Relaxed crystal structures

CaHfBr6 (P-31m), relaxed in r2SCAN+D3:
{"group": "P-31m", "cell": {"a": 6.705, "c": 7.08}, "sites": [["Ca", "1a", 0, 0, 0], ["Hf", "1b", 0, 0, 0.5], ["Br", "6k", 0.3144, 0, 0.2803]]}

CsCaBr3 (Pm-3m), relaxed in r2SCAN+D3:
{"group": "Pm-3m", "cell": {"a": 5.67}, "sites": [["Cs", "1a", 0, 0, 0], ["Ca", "1b", 0.5, 0.5, 0.5], ["Br", "3c", 0, 0.5, 0.5]]}

Ca3TeBr4 (P-3m1), relaxed in r2SCAN+D3:
{"group": "P-3m1", "cell": {"a": 4.324, "c": 15.978}, "sites": [["Te", "1a", 0, 0, 0], ["Ca", "2d", "1/3", "2/3", 0.119], ["Br", "2d", "2/3", "1/3", 0.2121], ["Br", "2d", "1/3", "2/3", 0.4057], ["Ca", "1b", 0, 0, 0.5]]}

CaMg2TeBr4 (P-3m1), relaxed in r2SCAN+D3:
{"group": "P-3m1", "cell": {"a": 4.07, "c": 15.95}, "sites": [["Te", "1a", 0, 0, 0], ["Mg", "2d", "1/3", "2/3", 0.1096], ["Br", "2d", "2/3", "1/3", 0.1975], ["Br", "2d", "1/3", "2/3", 0.3976], ["Ca", "1b", 0, 0, 0.5]]}

CaAlTeBr3 (P3m1), relaxed in r2SCAN+D3:
{"group": "P3m1", "cell": {"a": 4.147, "c": 13.141}, "sites": [["Te", "1a", 0, 0, 0], ["Al", "1b", "1/3", "2/3", 0.0904], ["Br", "1b", "1/3", "2/3", 0.2608], ["Br", "1c", "2/3", "1/3", 0.4969], ["Ca", "1a", 0, 0, 0.6167], ["Br", "1b", "1/3", "2/3", 0.7399]]}

CaSiAsBr3 (P3m1), relaxed in r2SCAN+D3:
{"group": "P3m1", "cell": {"a": 3.879, "c": 13.17}, "sites": [["As", "1a", 0, 0, 0], ["Si", "1b", "1/3", "2/3", 0.0759], ["Br", "1b", "1/3", "2/3", 0.2441], ["Br", "1c", "2/3", "1/3", 0.4835], ["Ca", "1a", 0, 0, 0.6142], ["Br", "1b", "1/3", "2/3", 0.745]]}

CaGaTeBr3 (P3m1), relaxed in r2SCAN+D3:
{"group": "P3m1", "cell": {"a": 4.146, "c": 13.11}, "sites": [["Te", "1a", 0, 0, 0], ["Ga", "1b", "1/3", "2/3", 0.0902], ["Br", "1b", "1/3", "2/3", 0.2636], ["Br", "1c", "2/3", "1/3", 0.4978], ["Ca", "1a", 0, 0, 0.6175], ["Br", "1b", "1/3", "2/3", 0.7414]]}

CaGa2Br4 (Cmmm), relaxed in r2SCAN+D3:
{"group": "Cmmm", "cell": {"a": 9.043, "b": 12.53, "c": 4.302}, "sites": [["Ca", "2a", 0, 0, 0], ["Ga", "4f", 0.25, 0.25, 0.5], ["Br", "4h", 0.2183, 0, 0.5], ["Br", "4i", 0, 0.2315, 0]]}

CaAlTeBr3 (P3m1), relaxed in r2SCAN+D3:
{"group": "P3m1", "cell": {"a": 4.075, "c": 13.491}, "sites": [["Te", "1a", 0, 0, 0], ["Al", "1b", "1/3", "2/3", 0.0906], ["Br", "1b", "1/3", "2/3", 0.2565], ["Br", "1c", "2/3", "1/3", 0.4882], ["Ca", "1a", 0, 0, 0.6157], ["Br", "1c", "2/3", "1/3", 0.7469]]}

CaAlTeBr3 (P3m1), relaxed in r2SCAN:
{"group": "P3m1", "cell": {"a": 4.176, "c": 13.594}, "sites": [["Te", "1a", 0, 0, 0], ["Al", "1b", "1/3", "2/3", 0.0869], ["Br", "1b", "1/3", "2/3", 0.2519], ["Br", "1c", "2/3", "1/3", 0.4957], ["Ca", "1a", 0, 0, 0.6114], ["Br", "1b", "1/3", "2/3", 0.7301]]}
